Relaxed structures from a DFT study of C on Ga's site at the As core of the 90° Shockley partial in GaAs (F-43m)

They can include metastable forms and reference structures, such as a clean host or a free molecule. Learned potentials proposed many of the starting structures, and made any amorphous part.

The defect in the dipole's cell (As288CGa287, net moment 1 μB), relaxed in r2SCAN:
576
Lattice="19.6274 -19.6999 0.0151 21.968 19.6999 -0.0305 0 0 16.0337" pbc="T T T"
As 20.44 -16.826 0.024
Ga 22.728 -15.998 0.02
As 15.688 -13.53 0.016
As 22.628 -13.539 0.012
Ga 18.01 -12.707 0.015
Ga 24.908 -12.682 0.004
As 10.985 -10.258 0.023
As 17.981 -10.245 0.008
Ga 20.302 -9.429 0.003
As 27.198 -6.996 0.005
Ga 8.598 -6.12 0.021
Ga 15.709 -6.134 0.001
As 8.505 -3.663 0.022
As 15.829 -3.676 -0.003
As 29.57 -3.741 0.011
Ga 3.815 -2.872 0.025
Ga 18.186 -2.861 -0.001
Ga 25.076 -2.858 -0.007
As 18.526 -0.417 0
As 35.454 2.823 0.01
As 21.137 2.877 -0.006
As 14.358 3.012 -0.008
Ga 23.47 3.708 -0.012
Ga 37.766 3.71 -0.002
Ga 16.64 3.76 -0.002
As 30.608 6.083 0.016
As 16.706 6.196 0.002
As 23.58 6.162 -0.005
Ga 19.001 7 -0.004
Ga 25.915 6.965 -0.004
Ga 32.944 6.95 -0.001
As 19.016 9.446 0.003
As 25.948 9.428 -0.002
Ga 14.415 10.221 0.006
Ga 21.318 10.265 -0.004
Ga 28.276 10.253 0.008
As 14.329 12.655 0.009
As 21.274 12.718 -0.001
As 28.247 12.719 -0.003
Ga 23.581 13.538 -0.004
As 23.478 15.993 -0.009
Ga 18.854 16.802 -0.012
As 3.47 -0.418 0.096
Ga 1.137 0.416 0.051
Ga 7.912 0.395 0.062
Ga 30.599 3.59 0.051
Ga 31.884 -3.011 0.19
Ga 13.886 0.628 0.27
As 32.435 -0.627 0.673
Ga 11.644 0.613 1.304
As 34.707 -0.608 1.762
Ga 12.186 -6.05 1.947
As 12.243 -3.567 1.855
As 28.775 -0.48 1.914
Ga 24.321 0.426 1.926
As 10.97 2.936 1.896
Ga 8.7 7.007 1.946
As 16.986 -16.818 2.025
Ga 19.29 -15.987 2.026
As 19.173 -13.533 2.018
As 26.045 -13.51 1.991
Ga 14.477 -12.745 2.021
Ga 21.478 -12.717 2.013
As 14.474 -10.261 2.012
As 21.442 -10.26 2.008
As 28.304 -10.261 1.988
Ga 30.605 -9.494 1.988
Ga 9.822 -9.394 2.031
Ga 16.809 -9.43 2.015
Ga 23.741 -9.435 2.007
As 30.589 -7.072 1.951
As 16.857 -6.961 2.015
As 23.774 -6.982 2.002
As 9.834 -6.9 2.02
Ga 26.07 -6.168 2.006
Ga 19.198 -6.149 2.001
As 5.028 -3.677 2.036
As 19.306 -3.688 2.012
As 26.163 -3.717 1.991
Ga 35.104 -3.022 2.009
Ga 21.639 -2.856 1.995
Ga 28.464 -2.93 2.007
Ga 14.684 -2.8 1.982
As 21.967 -0.409 1.979
Ga 17.496 0.42 2.032
Ga 39.273 0.427 1.994
As 4.242 2.867 2.008
As 17.712 2.879 2.005
As 24.637 2.87 1.978
Ga 27.018 3.646 1.979
Ga 34.163 3.568 2.009
Ga 6.493 3.748 1.964
Ga 20.015 3.706 2.003
Ga 13.202 3.849 1.958
As 27.095 6.12 1.99
As 34.107 6.071 1.998
As 20.121 6.162 2.004
As 13.252 6.277 1.981
Ga 29.444 6.932 2.027
Ga 15.563 7 2.001
Ga 22.434 6.988 2.002
As 15.562 9.436 2.012
As 22.466 9.445 2.005
As 29.467 9.422 2.009
Ga 17.855 10.256 2.003
Ga 24.787 10.262 2.004
As 17.787 12.702 1.994
As 24.755 12.724 2.004
Ga 20.087 13.526 1.993
Ga 27.078 13.561 2.007
As 19.998 15.978 1.996
Ga 22.282 16.812 1.991
As 21.961 19.27 2
Ga 32.874 -6.301 2.091
Ga 7.348 -2.797 2.07
As 15.206 -0.386 2.064
Ga 4.662 0.418 2.081
As 31.71 2.763 2.113
As 32.855 -3.877 2.211
As 7.043 -0.341 2.211
Ga 31.028 0.385 2.388
As 11.755 -0.357 3.633
Ga 11.193 -2.75 3.915
As 38.073 -0.429 3.937
Ga 27.649 0.393 3.89
Ga 35.688 0.409 3.93
Ga 9.857 3.801 3.926
As 9.845 6.233 3.941
As 20.441 -16.828 4.029
Ga 22.732 -16.001 4.028
As 15.679 -13.544 4.022
As 22.617 -13.549 4.018
Ga 18.001 -12.719 4.02
Ga 24.906 -12.729 4.009
As 10.989 -10.264 4.029
As 17.975 -10.259 4.016
As 24.862 -10.281 4.007
Ga 27.153 -9.485 3.995
Ga 13.313 -9.387 4.009
Ga 20.292 -9.442 4.012
As 27.157 -7.052 3.999
As 20.332 -6.983 4.009
As 13.338 -6.897 3.986
Ga 29.46 -6.332 4.002
Ga 22.639 -6.152 4.004
Ga 15.698 -6.105 4.022
Ga 8.677 -6.008 4.031
As 29.46 -3.924 3.985
As 36.218 -3.753 4.044
As 22.755 -3.697 3.997
As 15.782 -3.637 4.03
As 8.703 -3.498 4.036
Ga 3.783 -2.884 4.026
Ga 25.064 -2.871 3.988
Ga 18.163 -2.845 4.016
As 3.444 -0.428 4.027
As 25.345 -0.423 3.964
Ga 1.124 0.414 4.012
Ga 14.047 0.419 4.047
Ga 20.869 0.422 4.019
As 28.155 2.816 4.013
As 14.272 2.903 3.956
As 21.154 2.874 3.999
As 35.417 2.855 4.003
As 7.576 2.996 3.993
Ga 16.572 3.7 3.999
Ga 23.489 3.7 3.991
Ga 37.755 3.696 3.99
As 16.666 6.157 4.009
As 23.597 6.16 3.997
Ga 32.948 6.941 4.011
Ga 12.128 7.034 3.999
Ga 18.968 6.977 4.004
Ga 25.935 6.968 3.998
As 18.99 9.431 4.009
As 25.974 9.442 4
As 12.116 9.462 4.004
Ga 14.428 10.204 4.032
Ga 21.295 10.255 4.006
Ga 28.305 10.289 4.009
As 21.239 12.71 4.005
As 28.309 12.775 4.002
Ga 16.662 13.498 4.022
Ga 23.553 13.527 4.001
As 23.452 15.982 3.997
Ga 18.839 16.82 3.993
As 18.521 -0.402 4.073
Ga 30.578 3.61 4.11
As 30.601 6.095 4.061
As 14.396 12.628 4.068
Ga 31.673 -3.043 4.205
Ga 8.076 0.607 4.296
As 31.148 -0.642 4.676
Ga 10.313 0.601 5.332
As 28.862 -0.639 5.742
As 10.943 2.928 5.907
As 16.959 -16.826 6.03
Ga 19.271 -16.001 6.03
As 19.162 -13.543 6.028
As 26.042 -13.51 6.026
Ga 14.514 -12.703 6.028
Ga 21.468 -12.727 6.024
As 21.431 -10.27 6.02
As 28.304 -10.265 5.997
As 14.493 -10.234 6.011
Ga 30.598 -9.471 6.031
Ga 9.824 -9.4 6.034
Ga 16.825 -9.421 6.021
Ga 23.73 -9.448 6.008
As 16.872 -6.96 6.017
As 23.756 -6.998 6.01
As 9.834 -6.907 6.032
Ga 26.053 -6.201 5.995
Ga 12.182 -6.053 6.009
Ga 19.21 -6.149 6.023
As 26.115 -3.759 5.997
As 5.001 -3.706 6.02
As 19.32 -3.694 6.009
As 12.231 -3.564 6.007
Ga 28.41 -3.035 5.96
Ga 21.652 -2.863 6.007
Ga 35.055 -2.912 6.031
Ga 7.307 -2.816 6.018
As 34.75 -0.457 5.978
As 21.985 -0.417 6.014
Ga 24.303 0.435 5.991
Ga 39.237 0.415 5.962
As 4.235 2.871 6.02
As 17.691 2.874 6.005
As 24.622 2.877 6.004
Ga 6.498 3.749 6.022
Ga 13.223 3.745 5.977
Ga 20.009 3.693 5.998
Ga 26.988 3.671 6.003
Ga 34.239 3.684 6.046
As 27.086 6.137 6.014
As 34.16 6.149 6.016
As 13.238 6.205 6.005
As 20.117 6.154 6.003
Ga 8.703 6.997 5.96
Ga 15.543 6.978 6.019
Ga 22.432 6.976 6
Ga 29.429 6.959 6.046
As 15.553 9.421 6.043
As 22.463 9.434 6.003
As 29.462 9.439 6.022
Ga 17.849 10.244 6.018
Ga 24.784 10.248 6.003
As 17.788 12.69 6.035
As 24.745 12.708 5.999
Ga 20.083 13.535 6.014
Ga 27.064 13.539 5.998
As 19.993 15.991 6.003
Ga 22.28 16.823 6
As 21.969 19.283 5.982
As 30.581 -7.049 6.079
Ga 32.875 -6.282 6.085
As 32.85 -3.859 6.143
Ga 14.64 -2.773 6.055
As 6.754 -0.405 6.098
Ga 4.474 0.407 6.061
Ga 17.32 0.428 6.067
As 31.904 2.832 6.122
As 14.927 -0.32 6.193
Ga 32.472 0.438 6.397
As 10.202 -0.388 7.638
Ga 10.816 -2.777 7.915
As 25.5 -0.425 7.934
Ga 27.909 0.362 7.896
Ga 9.875 3.772 7.926
As 20.433 -16.828 8.036
Ga 22.722 -16.002 8.032
As 15.686 -13.533 8.036
As 22.623 -13.544 8.028
Ga 18.007 -12.709 8.036
Ga 24.902 -12.689 8.016
As 10.986 -10.26 8.043
As 17.981 -10.246 8.031
As 24.87 -10.247 8.015
Ga 27.168 -9.457 7.995
Ga 13.319 -9.418 8.02
Ga 20.302 -9.43 8.029
As 20.362 -6.97 8.037
As 27.178 -7.015 8.002
As 13.362 -6.943 7.994
Ga 8.598 -6.121 8.036
Ga 15.71 -6.135 8.019
Ga 22.69 -6.149 8.04
As 29.523 -3.788 8
As 36.197 -3.754 8.028
As 8.505 -3.663 8.037
As 15.831 -3.677 8.011
As 22.768 -3.69 8.019
Ga 3.811 -2.87 8.036
Ga 18.189 -2.862 8.015
Ga 25.08 -2.857 7.998
As 18.529 -0.417 8.013
As 38.2 -0.431 7.995
Ga 1.114 0.412 8.047
Ga 20.848 0.427 7.994
Ga 35.876 0.361 7.998
As 28.197 2.813 7.986
As 35.446 2.818 8.03
As 7.632 2.88 8.003
As 21.138 2.875 8.007
As 14.357 3.012 8.003
Ga 23.472 3.706 8.004
Ga 37.753 3.705 8.019
Ga 16.639 3.76 8.012
As 30.607 6.087 8.045
As 9.84 6.209 7.96
As 16.707 6.196 8.016
As 23.582 6.16 8.009
Ga 32.946 6.946 8.025
Ga 12.117 7.034 8.015
Ga 19.001 7 8.01
Ga 25.917 6.963 8.015
As 19.016 9.447 8.015
As 25.949 9.426 8.014
As 12.096 9.489 8.048
Ga 21.316 10.267 8.009
Ga 28.276 10.252 8.026
As 21.271 12.721 8.006
As 28.247 12.718 8.012
Ga 16.622 13.505 8.041
Ga 23.578 13.54 8.005
As 23.473 15.995 8.001
Ga 18.832 16.81 8.008
Ga 29.452 -6.209 8.106
As 3.455 -0.418 8.101
Ga 7.912 0.395 8.078
Ga 30.599 3.596 8.093
Ga 14.41 10.232 8.05
As 14.319 12.666 8.121
Ga 31.806 -3.002 8.164
Ga 13.885 0.627 8.282
As 32.289 -0.659 8.564
Ga 11.644 0.61 9.32
As 12.242 -3.568 9.87
As 34.682 -0.511 9.928
Ga 24.317 0.425 9.942
As 10.971 2.933 9.912
As 16.988 -16.818 10.042
Ga 19.29 -15.985 10.042
As 19.181 -13.529 10.037
As 26.047 -13.505 10.006
Ga 14.475 -12.75 10.041
Ga 21.486 -12.711 10.032
As 14.473 -10.264 10.031
As 21.457 -10.253 10.031
As 28.302 -10.269 9.994
Ga 9.821 -9.396 10.049
Ga 16.807 -9.43 10.035
Ga 23.759 -9.427 10.028
As 16.851 -6.96 10.038
As 9.832 -6.902 10.036
Ga 26.165 -6.156 10.033
Ga 12.182 -6.052 9.963
Ga 19.19 -6.148 10.03
As 5.026 -3.675 10.048
As 19.305 -3.687 10.032
As 26.151 -3.716 10.015
Ga 28.471 -3.038 10.031
Ga 21.638 -2.851 10.015
Ga 35.114 -2.903 10.045
Ga 14.683 -2.803 9.995
As 28.763 -0.558 9.983
As 21.962 -0.405 9.997
Ga 17.495 0.418 10.044
Ga 39.287 0.424 10.006
As 4.241 2.871 10.021
As 17.713 2.875 10.016
As 24.635 2.869 9.998
Ga 34.175 3.546 10.042
Ga 27.016 3.646 10.008
Ga 20.016 3.704 10.015
Ga 6.493 3.75 9.981
Ga 13.21 3.827 9.981
As 27.093 6.12 10.013
As 34.107 6.057 10.021
As 13.269 6.249 10.012
As 20.125 6.16 10.014
Ga 8.705 6.996 9.961
Ga 15.574 6.993 10.022
Ga 22.435 6.988 10.015
As 15.578 9.429 10.034
As 22.469 9.445 10.015
As 29.466 9.421 10.03
Ga 17.868 10.253 10.021
Ga 24.788 10.266 10.016
As 17.819 12.7 10.018
As 24.758 12.727 10.013
Ga 20.11 13.532 10.011
Ga 27.079 13.564 10.02
As 20.003 15.982 10.005
Ga 22.285 16.817 10.004
As 21.974 19.275 10.012
Ga 30.57 -9.445 10.094
As 23.845 -6.978 10.057
Ga 7.347 -2.796 10.084
As 15.207 -0.391 10.074
Ga 4.655 0.42 10.089
As 31.718 2.724 10.135
Ga 29.442 6.93 10.052
Ga 32.821 -6.234 10.19
As 32.86 -3.819 10.192
As 7.037 -0.341 10.223
As 30.446 -6.96 10.306
Ga 31.027 0.33 10.372
As 11.755 -0.361 11.649
Ga 11.191 -2.751 11.931
Ga 27.63 0.368 11.909
Ga 35.835 0.406 11.906
Ga 9.859 3.794 11.942
As 20.454 -16.812 12.044
Ga 22.747 -15.979 12.044
As 15.691 -13.537 12.04
As 22.648 -13.517 12.035
Ga 18.01 -12.711 12.038
Ga 24.944 -12.682 12.025
As 10.985 -10.27 12.046
As 17.982 -10.252 12.034
As 24.929 -10.21 12.025
Ga 13.308 -9.39 12.026
Ga 20.3 -9.435 12.03
Ga 27.252 -9.429 12.013
As 20.347 -6.978 12.028
As 13.329 -6.899 12.003
As 27.491 -6.935 12.019
C 29.467 -6.273 12.025
Ga 15.686 -6.105 12.039
Ga 22.66 -6.149 12.023
Ga 8.675 -6.006 12.047
As 29.477 -4.21 12.025
As 22.753 -3.695 12.018
As 36.242 -3.749 12.036
As 15.777 -3.637 12.047
Ga 3.786 -2.882 12.041
Ga 25.059 -2.87 12.013
Ga 18.157 -2.843 12.032
As 3.453 -0.424 12.041
As 25.325 -0.424 11.989
As 38.187 -0.423 12.004
Ga 1.14 0.427 12.024
Ga 20.86 0.427 12.034
As 28.154 2.793 12.032
As 35.448 2.847 12.035
As 14.282 2.88 11.971
As 21.15 2.877 12.015
As 7.575 2.995 12.009
Ga 16.578 3.69 12.015
Ga 23.484 3.703 12.006
Ga 37.766 3.705 12.011
As 16.68 6.145 12.023
As 9.848 6.228 11.958
As 23.595 6.163 12.013
Ga 32.946 6.933 12.027
Ga 12.138 7.006 12.016
Ga 18.979 6.969 12.018
Ga 25.93 6.977 12.013
As 12.141 9.436 12.021
As 19.007 9.421 12.02
As 25.971 9.449 12.016
Ga 14.445 10.207 12.045
Ga 21.307 10.254 12.02
Ga 28.304 10.293 12.025
As 21.263 12.708 12.018
As 28.307 12.779 12.018
Ga 16.699 13.51 12.031
Ga 23.569 13.53 12.016
As 23.457 15.984 12.01
Ga 18.869 16.825 12.013
As 8.701 -3.497 12.051
As 18.515 -0.4 12.089
Ga 14.051 0.403 12.062
Ga 30.581 3.579 12.121
As 30.602 6.074 12.08
As 14.43 12.636 12.075
Ga 31.677 -3.135 12.214
Ga 8.073 0.604 12.31
As 31.157 -0.727 12.698
Ga 10.311 0.597 13.346
As 28.857 -0.717 13.721
As 30.448 -6.945 13.767
As 34.832 -0.465 13.938
As 10.943 2.923 13.924
Ga 19.285 -15.99 14.05
As 19.176 -13.533 14.044
As 26.045 -13.503 14.044
Ga 14.511 -12.708 14.041
Ga 21.483 -12.715 14.039
As 21.452 -10.257 14.032
As 28.306 -10.272 14.026
As 14.489 -10.237 14.027
Ga 9.82 -9.399 14.048
Ga 16.821 -9.422 14.035
Ga 23.754 -9.435 14.023
Ga 30.568 -9.431 13.965
As 16.864 -6.96 14.028
As 23.835 -6.988 13.993
As 9.83 -6.906 14.048
Ga 32.837 -6.255 14.019
Ga 26.157 -6.182 14.005
Ga 12.178 -6.053 14.027
Ga 19.199 -6.148 14.029
As 26.119 -3.752 14.022
As 5.001 -3.704 14.038
As 19.313 -3.692 14.024
As 12.229 -3.565 14.024
Ga 28.436 -3.123 13.984
Ga 21.644 -2.857 14.023
Ga 35.109 -2.919 14.026
Ga 7.307 -2.816 14.036
As 21.969 -0.412 14.031
Ga 24.283 0.44 14.009
Ga 39.321 0.426 13.996
As 4.236 2.877 14.037
As 17.692 2.872 14.026
As 24.616 2.881 14.019
Ga 13.23 3.719 13.988
Ga 20.009 3.693 14.018
Ga 26.981 3.68 14.005
Ga 6.499 3.752 14.038
As 27.081 6.144 14.023
As 34.156 6.139 14.032
As 13.256 6.172 14.007
As 20.119 6.153 14.023
Ga 8.71 6.985 13.979
Ga 15.555 6.967 14.028
Ga 22.433 6.977 14.018
As 15.572 9.41 14.047
As 22.466 9.435 14.023
As 29.46 9.437 14.036
Ga 17.867 10.232 14.025
Ga 24.785 10.251 14.021
As 17.83 12.677 14.026
As 24.748 12.711 14.02
Ga 20.116 13.531 14.027
Ga 27.066 13.541 14.017
As 20.015 15.985 14.019
Ga 22.299 16.824 14.02
As 22.028 19.288 14.016
As 16.979 -16.821 14.051
Ga 14.638 -2.775 14.074
As 6.755 -0.404 14.116
Ga 4.475 0.411 14.08
Ga 17.318 0.427 14.087
As 31.915 2.777 14.131
Ga 34.246 3.671 14.05
Ga 29.428 6.956 14.055
As 32.89 -3.841 14.168
As 14.926 -0.323 14.214
Ga 32.57 0.381 14.391
As 10.202 -0.388 15.656
Ga 10.816 -2.776 15.933
As 25.487 -0.424 15.941
Ga 27.887 0.37 15.866
Ga 35.932 0.383 15.923
Ga 9.874 3.77 15.943
As 24.88 -10.237 16.034
Ga 13.318 -9.417 16.034
Ga 27.179 -9.444 16.027
As 20.361 -6.97 16.025
As 13.36 -6.943 16.009
Ga 29.476 -6.179 15.966
Ga 22.689 -6.149 16.011
As 36.226 -3.783 16.023
As 22.764 -3.69 16.026
As 38.236 -0.434 16.003
Ga 20.844 0.429 16.017
As 28.193 2.817 15.973
As 7.632 2.88 16.018
As 9.84 6.207 15.979
Ga 12.119 7.029 15.98
As 12.1 9.483 15.971
Ga 16.638 13.478 15.998
